Relaxed structures: MgY2HfO6

In MgY2HfO6, one O atom in 24 (site 3 of 3) was replaced by N, F or P. All runs used one cell of 40 atoms, in which the atoms and the lattice relaxed.

MgY2HfO6 (P21/c), relaxed in PBEsol:
{"group": "P2_1/c", "cell": {"a": 5.374, "b": 5.656, "c": 9.453, "beta": 123.54}, "sites": [["Hf", "2d", 0.5, 0, 0.5], ["Mg", "2a", 0, 0, 0], ["O", "4e", 0.1287, 0.6944, 0.9366], ["O", "4e", 0.2348, 0.199, 0.9275], ["O", "4e", 0.3835, 0.5564, 0.7529], ["Y", "4e", 0.2233, 0.5632, 0.246]]}

MgY2HfO6 (P21/c), relaxed in r2SCAN0:
{"group": "P2_1/c", "cell": {"a": 5.376, "b": 5.651, "c": 9.443, "beta": 123.64}, "sites": [["Hf", "2d", 0.5, 0, 0.5], ["Mg", "2a", 0, 0, 0], ["O", "4e", 0.1298, 0.6943, 0.9374], ["O", "4e", 0.2369, 0.1987, 0.9295], ["O", "4e", 0.3806, 0.555, 0.7526], ["Y", "4e", 0.2247, 0.563, 0.2465]]}

N substituting for O (site 3 of 3) in MgY2HfO6 (P21/c), 1 in 24, spin-polarized, relaxed in HSE06:
40
Lattice="-5.4163 5.6691 -0.0444 -5.3631 -5.6189 -0.0407 0.1121 -0.0029 8.019" pbc="T T T"
Hf -2.667 -2.783 -0.008
Mg -0.019 0.002 0.033
Hf -2.713 2.829 0.014
O -6.445 -3.925 0.523
O -7.018 -1.096 0.484
O -6.439 1.74 0.451
O -1.619 -1.129 0.633
O -3.349 -3.127 1.945
Y -5.468 -2.451 1.928
Y -7.907 0.386 1.931
Y -5.506 3.19 1.926
O -10.023 -0.29 1.99
O -4.652 -0.293 1.999
O -3.403 2.508 1.958
Y -2.529 0.359 2.063
O -6.368 -3.944 3.349
O -6.966 -1.09 3.344
O -6.413 1.709 3.35
O -1.598 -1.1 3.515
Mg -8.013 -2.756 3.903
Hf -10.717 0.054 3.921
Mg -8.04 2.852 3.935
Hf -5.353 0.02 3.959
O -3.689 1.131 4.474
O -9.082 1.17 4.494
O -4.263 -1.66 4.557
O -4.304 3.986 4.576
Y -2.736 -0.33 5.915
O -6.049 0.333 5.901
Y -5.088 -3.175 6.009
N -7.276 -2.499 5.963
Y -8.193 -0.303 5.958
O -0.61 0.315 5.975
Y -5.18 2.503 6.01
O -7.311 3.18 6.013
O -3.65 1.173 7.331
O -9.049 1.175 7.401
O -4.205 -1.682 7.47
O -4.282 3.941 7.514
Mg -5.266 0.022 7.956

N substituting for O (site 3 of 3) in MgY2HfO6 (P21/c), 1 in 24, spin-polarized, relaxed in PBEsol:
40
Lattice="-5.3997 5.6655 -0.0401 -5.351 -5.6195 -0.038 0.1072 -0.0017 7.9532" pbc="T T T"
Hf -2.662 -2.787 -0.015
Mg -0.018 0.004 0.029
Hf -2.701 2.83 0.011
O -6.411 1.743 0.445
O -6.419 -3.92 0.521
O -7.002 -1.094 0.492
O -1.627 -1.122 0.616
O -3.339 -3.123 1.938
Y -5.449 -2.448 1.918
Y -7.894 0.396 1.924
Y -5.488 3.197 1.911
O -10.003 -0.281 1.964
O -4.641 -0.291 1.974
Y -2.526 0.366 2.04
O -3.397 2.507 1.955
O -6.348 -3.935 3.334
O -6.96 -1.083 3.332
O -6.387 1.713 3.332
O -1.606 -1.09 3.488
Hf -5.29 -5.612 3.934
Mg -7.996 -2.761 3.88
Hf -5.34 0.018 3.929
Mg -8.016 2.85 3.914
O -3.675 1.124 4.443
O -4.262 -1.668 4.513
O -9.048 1.158 4.451
O -4.304 3.976 4.533
N -7.274 -2.502 5.919
Y -8.168 -0.319 5.909
Y -2.724 -0.335 5.872
O -6.031 0.32 5.872
O -0.609 0.312 5.939
Y -5.101 -3.172 5.958
Y -5.167 2.491 5.963
O -7.29 3.172 5.95
O -9.018 1.163 7.348
O -3.636 1.163 7.283
O -4.208 -1.688 7.408
O -4.285 3.931 7.462
Mg -5.258 0.019 7.896

N substituting for O (site 3 of 3) in MgY2HfO6 (P21/c), 1 in 24, spin-polarized, relaxed in r2SCAN:
40
Lattice="-5.4231 5.6886 -0.0359 -5.3725 -5.6409 -0.0331 0.1008 -0.0024 7.9718" pbc="T T T"
Hf -2.672 -2.799 -0.01
Mg -0.017 0.003 0.029
Hf -2.716 2.843 0.019
O -6.441 1.753 0.449
O -6.446 -3.932 0.52
O -7.037 -1.094 0.484
O -1.637 -1.123 0.601
O -3.343 -3.128 1.949
Y -5.465 -2.459 1.931
Y -7.934 0.395 1.934
Y -5.51 3.21 1.927
O -10.059 -0.271 1.974
O -4.673 -0.283 1.981
Y -2.544 0.366 2.041
O -3.401 2.528 1.964
O -6.377 -3.95 3.356
O -6.992 -1.083 3.355
O -6.413 1.724 3.364
O -1.614 -1.096 3.499
Hf -5.317 -5.635 3.948
Mg -8.033 -2.769 3.89
Hf -5.363 0.019 3.944
Mg -8.053 2.863 3.93
O -4.285 -1.677 4.515
O -3.692 1.128 4.454
O -9.091 1.162 4.463
O -4.329 3.989 4.529
N -7.311 -2.52 5.934
Y -8.2 -0.314 5.931
Y -2.738 -0.336 5.897
O -6.048 0.314 5.894
Y -5.123 -3.187 5.975
O -0.606 0.304 5.955
Y -5.204 2.503 5.977
O -7.342 3.175 5.969
O -3.656 1.166 7.32
O -4.234 -1.699 7.44
O -9.061 1.167 7.384
O -4.307 3.947 7.484
Mg -5.288 0.02 7.92

N substituting for O (site 3 of 3) in MgY2HfO6 (P21/c), 1 in 24, spin-polarized, relaxed in r2SCAN0:
40
Lattice="-5.4032 5.6637 -0.039 -5.3509 -5.6144 -0.0359 0.1049 -0.0025 7.9457" pbc="T T T"
Hf -2.661 -2.785 -0.008
Mg -0.018 0.003 0.029
Hf -2.709 2.829 0.02
O -6.418 1.745 0.445
O -6.424 -3.915 0.514
O -7.008 -1.09 0.476
O -1.626 -1.121 0.604
O -3.329 -3.119 1.939
Y -5.445 -2.448 1.918
Y -7.9 0.392 1.922
Y -5.492 3.198 1.919
O -10.021 -0.268 1.963
O -4.654 -0.285 1.974
Y -2.531 0.365 2.037
O -3.388 2.515 1.953
O -6.353 -3.934 3.338
O -6.961 -1.08 3.336
O -6.39 1.716 3.348
O -1.603 -1.093 3.489
Hf -5.294 -5.608 3.934
Mg -8.001 -2.753 3.868
Hf -5.341 0.019 3.927
Mg -8.02 2.85 3.913
O -3.677 1.125 4.435
O -9.056 1.161 4.446
O -4.262 -1.666 4.502
O -4.307 3.975 4.513
N -7.275 -2.506 5.906
Y -8.167 -0.308 5.908
Y -2.727 -0.333 5.874
O -6.022 0.317 5.868
O -0.599 0.304 5.933
O -7.313 3.164 5.948
Y -5.091 -3.174 5.955
Y -5.18 2.492 5.954
O -3.643 1.164 7.29
O -4.211 -1.691 7.416
O -9.024 1.166 7.355
O -4.284 3.932 7.456
Mg -5.262 0.021 7.892

F substituting for O (site 3 of 3) in MgY2HfO6 (P21/c), 1 in 24, spin-polarized, relaxed in HSE06:
40
Lattice="-5.4369 5.6324 -0.0874 -5.4203 -5.6164 -0.0193 0.1281 -0.0471 8.0098" pbc="T T T"
Mg -10.814 -0.013 -0.082
Hf -8.07 2.811 -0.055
Hf -2.813 2.818 0.052
O -6.458 -3.821 0.238
O -7.1 -1.139 0.537
O -6.485 1.699 0.6
O -1.56 -1.148 0.654
Y -5.497 -2.481 1.793
O -10.071 -0.27 1.893
O -3.499 2.455 1.865
O -3.365 -3.113 1.991
Y -2.626 0.224 2.027
O -4.751 -0.349 2.057
Y -7.956 0.362 2.052
Y -5.6 3.23 2.104
O -6.606 -4.002 3.046
O -7.022 -1.162 3.48
O -1.658 -1.095 3.549
O -6.388 1.693 3.509
Mg -2.722 2.778 3.76
Hf -5.401 -5.444 3.953
Hf -5.36 -0.089 4.022
Mg -2.662 -2.823 4.058
O -8.999 1.046 4.377
O -4.303 3.919 4.407
O -3.696 1.082 4.463
O -4.267 -1.697 4.691
Y -8.219 -0.354 5.825
Y -5.201 2.477 5.838
F -7.314 -2.552 5.907
Y -2.729 -0.385 5.943
O -0.602 0.245 5.971
O -6.07 0.267 5.958
O -7.322 3.109 6.013
Y -5.109 -3.295 6.136
O -4.16 3.919 7.248
O -9.05 1.111 7.307
O -3.673 1.126 7.316
O -4.179 -1.72 7.602
Mg -5.333 0.001 7.947

F substituting for O (site 3 of 3) in MgY2HfO6 (P21/c), 1 in 24, spin-polarized, relaxed in PBEsol (doubtful):
40
Lattice="-5.3968 5.6911 -0.0223 -5.3783 -5.6729 0.0009 0.066 -0.0168 7.8632" pbc="T T T"
Hf -8.012 2.889 0.035
Mg -5.392 5.675 0.004
Hf -2.778 2.82 0.066
O -6.386 -3.859 0.354
O -7.078 -1.113 0.438
O -6.389 1.748 0.565
O -1.598 -1.107 0.655
Y -5.449 -2.473 1.862
Y -7.918 0.372 1.923
O -3.428 2.498 1.894
O -3.348 -3.16 1.989
O -10.025 -0.293 1.964
O -4.716 -0.317 1.981
Y -2.6 0.314 2.06
Y -5.538 3.235 2.078
O -6.434 -3.975 3.248
O -7.036 -1.13 3.37
O -1.669 -1.102 3.518
O -6.397 1.73 3.47
Mg -2.689 2.841 3.792
Hf -5.345 -5.633 3.921
Hf -5.382 -0.051 3.938
Mg -2.685 -2.857 3.969
O -3.677 1.084 4.345
O -4.314 3.94 4.4
O -9.098 1.159 4.525
O -4.329 -1.731 4.555
F -7.295 -2.55 5.8
Y -2.753 -0.38 5.817
Y -5.245 2.464 5.811
Y -8.197 -0.329 5.893
O -6.063 0.284 5.873
O -0.653 0.322 5.873
O -7.339 3.168 5.949
Y -5.085 -3.279 6.031
O -3.682 1.148 7.184
O -4.244 3.96 7.208
O -9.028 1.131 7.343
O -4.254 -1.738 7.441
Mg -5.318 0.014 7.83

F substituting for O (site 3 of 3) in MgY2HfO6 (P21/c), 1 in 24, spin-polarized, relaxed in r2SCAN:
40
Lattice="-5.4414 5.65 -0.0804 -5.4273 -5.6364 -0.0125 0.1185 -0.0473 7.9664" pbc="T T T"
Mg -10.834 -0.013 -0.07
Hf -8.078 2.828 -0.043
Hf -2.812 2.821 0.054
O -6.465 -3.837 0.261
O -7.112 -1.137 0.504
O -1.569 -1.145 0.645
O -6.479 1.716 0.582
Y -5.501 -2.487 1.809
O -10.093 -0.259 1.893
O -3.488 2.477 1.871
O -3.362 -3.113 1.997
O -4.773 -0.329 2.023
Y -2.634 0.241 2.023
Y -7.973 0.363 2.025
Y -5.597 3.247 2.099
O -6.602 -4.006 3.076
O -7.042 -1.162 3.457
O -1.673 -1.093 3.548
O -6.4 1.701 3.498
Mg -2.718 2.789 3.771
Hf -5.408 -5.479 3.949
Mg -2.672 -2.839 4.032
Hf -5.377 -0.084 3.996
O -9.018 1.049 4.383
O -3.703 1.078 4.428
O -4.315 3.924 4.389
O -4.299 -1.718 4.63
Y -8.224 -0.362 5.828
Y -5.224 2.473 5.822
F -7.343 -2.582 5.854
Y -2.738 -0.397 5.906
O -6.071 0.258 5.935
O -0.604 0.231 5.961
O -7.352 3.103 5.973
Y -5.12 -3.314 6.101
O -4.182 3.925 7.231
O -9.064 1.108 7.309
O -3.677 1.124 7.287
O -4.191 -1.723 7.551
Mg -5.336 -0.003 7.916

F substituting for O (site 3 of 3) in MgY2HfO6 (P21/c), 1 in 24, spin-polarized, relaxed in r2SCAN0:
40
Lattice="-5.4224 5.6224 -0.0834 -5.4063 -5.6068 -0.0156 0.1228 -0.0472 7.9393" pbc="T T T"
Mg -10.792 -0.012 -0.083
Mg -5.44 0.047 -0.05
Hf -8.05 2.806 -0.049
Hf -2.805 2.812 0.051
O -6.443 -3.816 0.248
O -7.083 -1.133 0.515
O -1.563 -1.141 0.631
O -6.461 1.703 0.587
Y -5.482 -2.473 1.793
O -10.059 -0.256 1.876
O -3.482 2.464 1.86
O -3.346 -3.096 1.986
O -4.752 -0.332 2.024
Y -2.622 0.238 2.003
Y -7.944 0.364 2.034
Y -5.579 3.232 2.089
O -6.591 -3.987 3.04
O -7.008 -1.159 3.456
O -1.658 -1.086 3.528
O -6.366 1.695 3.491
Mg -2.713 2.773 3.745
Hf -5.387 -5.43 3.931
Mg -2.655 -2.82 4.021
Hf -5.348 -0.084 3.985
O -8.963 1.034 4.332
O -3.688 1.078 4.424
O -4.297 3.909 4.364
O -4.267 -1.703 4.626
F -7.314 -2.565 5.845
Y -8.192 -0.36 5.789
Y -5.202 2.465 5.79
Y -2.721 -0.394 5.893
O -0.592 0.227 5.942
O -6.045 0.256 5.916
O -7.323 3.088 5.949
Y -5.106 -3.29 6.082
O -4.159 3.907 7.196
O -9.031 1.106 7.264
O -3.66 1.115 7.27
O -4.174 -1.719 7.534

P substituting for O (site 3 of 3) in MgY2HfO6 (P21/c), 1 in 24, spin-polarized, relaxed in HSE06:
40
Lattice="-5.4745 5.6718 -0.0952 -5.3364 -5.5403 -0.0506 0.1545 -0.0328 8.4098" pbc="T T T"
Hf -2.848 2.801 0.048
Hf -8.038 2.964 -0.002
Mg -10.75 0.116 0.08
O -6.558 -3.936 0.503
O -7.03 -1.097 0.518
O -6.486 1.717 0.573
O -1.493 -1.167 0.841
Y -5.478 -2.373 1.831
Y -7.832 0.424 1.989
O -3.521 2.452 1.964
O -3.316 -3.09 2.058
O -9.973 -0.232 2.057
Y -5.599 3.174 2.138
Y -2.522 0.316 2.164
O -4.581 -0.363 2.314
O -6.383 -3.921 3.267
O -6.927 -1.097 3.323
O -6.46 1.685 3.53
O -1.564 -1.086 3.704
Mg -2.792 2.886 3.835
Mg -2.665 -2.746 4.044
Hf -5.255 -5.438 4.07
Hf -5.374 -0.049 4.193
O -4.397 4.009 4.612
O -3.767 1.18 4.664
O -9.082 1.301 4.671
O -4.118 -1.545 4.974
P -7.152 -2.548 6.021
Y -2.628 -0.204 6.136
O -0.461 0.314 6.125
O -6.158 0.39 6.144
Y -8.361 -0.189 6.192
Y -5.154 2.559 6.155
Y -4.691 -3.158 6.411
O -7.314 3.278 6.459
O -3.737 1.167 7.577
O -4.271 3.967 7.749
O -9.01 1.21 7.789
O -4.159 -1.691 8.054
Mg -5.375 0.023 8.098

P substituting for O (site 3 of 3) in MgY2HfO6 (P21/c), 1 in 24, spin-polarized, relaxed in PBEsol:
40
Lattice="-5.4564 5.6634 -0.0853 -5.3315 -5.5441 -0.0431 0.1422 -0.0313 8.3008" pbc="T T T"
Mg -10.753 0.108 0.037
Hf -8.01 2.956 -0.002
Hf -2.834 2.806 0.05
O -6.538 -3.927 0.502
O -7.031 -1.093 0.514
O -6.456 1.726 0.574
O -1.504 -1.151 0.818
Y -5.454 -2.386 1.819
O -3.53 2.437 1.945
O -9.96 -0.232 2.038
Y -7.833 0.437 1.97
O -3.301 -3.071 2.051
Y -2.54 0.317 2.14
Y -5.585 3.185 2.125
O -4.617 -0.334 2.231
O -6.377 -3.919 3.239
O -6.932 -1.095 3.293
O -6.438 1.694 3.52
O -1.586 -1.059 3.684
Mg -2.794 2.883 3.776
Hf -5.251 -5.436 4.025
Mg -2.633 -2.748 4.062
Hf -5.377 -0.059 4.144
O -4.409 3.982 4.533
O -3.747 1.155 4.584
O -9.06 1.277 4.63
O -4.136 -1.557 4.905
P -7.162 -2.586 5.94
Y -2.618 -0.2 6.048
Y -8.333 -0.215 6.135
O -0.436 0.285 6.106
O -6.146 0.379 6.084
Y -5.146 2.537 6.073
Y -4.707 -3.166 6.345
O -7.322 3.251 6.333
O -3.724 1.154 7.484
O -8.979 1.19 7.724
O -4.284 3.95 7.654
O -4.168 -1.704 7.962
Mg -5.347 0.021 8.054

P substituting for O (site 3 of 3) in MgY2HfO6 (P21/c), 1 in 24, spin-polarized, relaxed in r2SCAN:
40
Lattice="-5.4809 5.6926 -0.0766 -5.3545 -5.572 -0.0468 0.139 -0.0223 8.3074" pbc="T T T"
Mg -10.806 0.111 0.035
Hf -8.049 2.974 0.006
Hf -2.841 2.826 0.063
O -6.557 -3.937 0.506
O -7.059 -1.09 0.51
O -6.487 1.743 0.565
O -1.52 -1.149 0.79
Y -5.478 -2.402 1.838
O -10.022 -0.218 2.039
Y -7.881 0.439 1.974
O -3.531 2.467 1.961
O -3.309 -3.074 2.05
Y -2.554 0.321 2.141
Y -5.603 3.209 2.127
O -4.655 -0.315 2.207
O -6.405 -3.943 3.257
O -6.968 -1.092 3.313
O -6.469 1.71 3.529
O -1.595 -1.072 3.681
Mg -2.805 2.899 3.792
Hf -5.283 -5.476 4.036
Mg -2.643 -2.765 4.062
Hf -5.399 -0.042 4.138
O -4.437 3.995 4.529
O -3.763 1.157 4.585
O -9.105 1.278 4.63
O -4.166 -1.57 4.873
P -7.2 -2.589 5.953
Y -2.65 -0.215 6.069
O -0.452 0.28 6.117
O -6.15 0.382 6.094
Y -5.18 2.555 6.092
Y -8.347 -0.195 6.158
Y -4.734 -3.177 6.337
O -7.371 3.252 6.332
O -3.735 1.172 7.519
O -9.03 1.211 7.743
O -4.301 3.98 7.684
O -4.175 -1.689 7.941
Mg -5.354 0.038 8.098

P substituting for O (site 3 of 3) in MgY2HfO6 (P21/c), 1 in 24, spin-polarized, relaxed in r2SCAN0:
40
Lattice="-5.4601 5.6671 -0.0827 -5.3305 -5.5435 -0.0486 0.1446 -0.0254 8.2915" pbc="T T T"
Mg -10.759 0.111 0.04
Hf -8.016 2.963 0.009
Hf -2.837 2.805 0.055
O -6.535 -3.921 0.498
O -7.031 -1.086 0.496
O -6.461 1.734 0.563
O -1.506 -1.148 0.804
Y -5.46 -2.385 1.821
O -3.293 -3.063 2.048
O -9.978 -0.217 2.029
Y -7.842 0.434 1.96
O -3.513 2.456 1.95
Y -2.54 0.322 2.143
Y -5.579 3.192 2.128
O -4.627 -0.321 2.212
O -6.374 -3.924 3.243
O -6.933 -1.09 3.289
O -6.443 1.699 3.518
O -1.583 -1.067 3.682
Mg -2.792 2.889 3.776
Hf -5.252 -5.444 4.026
Mg -2.637 -2.752 4.041
Hf -5.375 -0.045 4.127
O -4.413 3.979 4.511
O -3.748 1.155 4.57
O -9.062 1.277 4.619
O -4.14 -1.56 4.871
P -7.156 -2.57 5.928
Y -2.629 -0.217 6.045
Y -8.318 -0.191 6.145
O -0.437 0.281 6.097
O -6.126 0.381 6.074
Y -5.161 2.543 6.068
Y -4.699 -3.162 6.329
O -7.34 3.242 6.328
O -3.72 1.166 7.488
O -8.988 1.208 7.726
O -4.276 3.961 7.657
O -4.154 -1.686 7.935
Mg -5.331 0.037 8.063
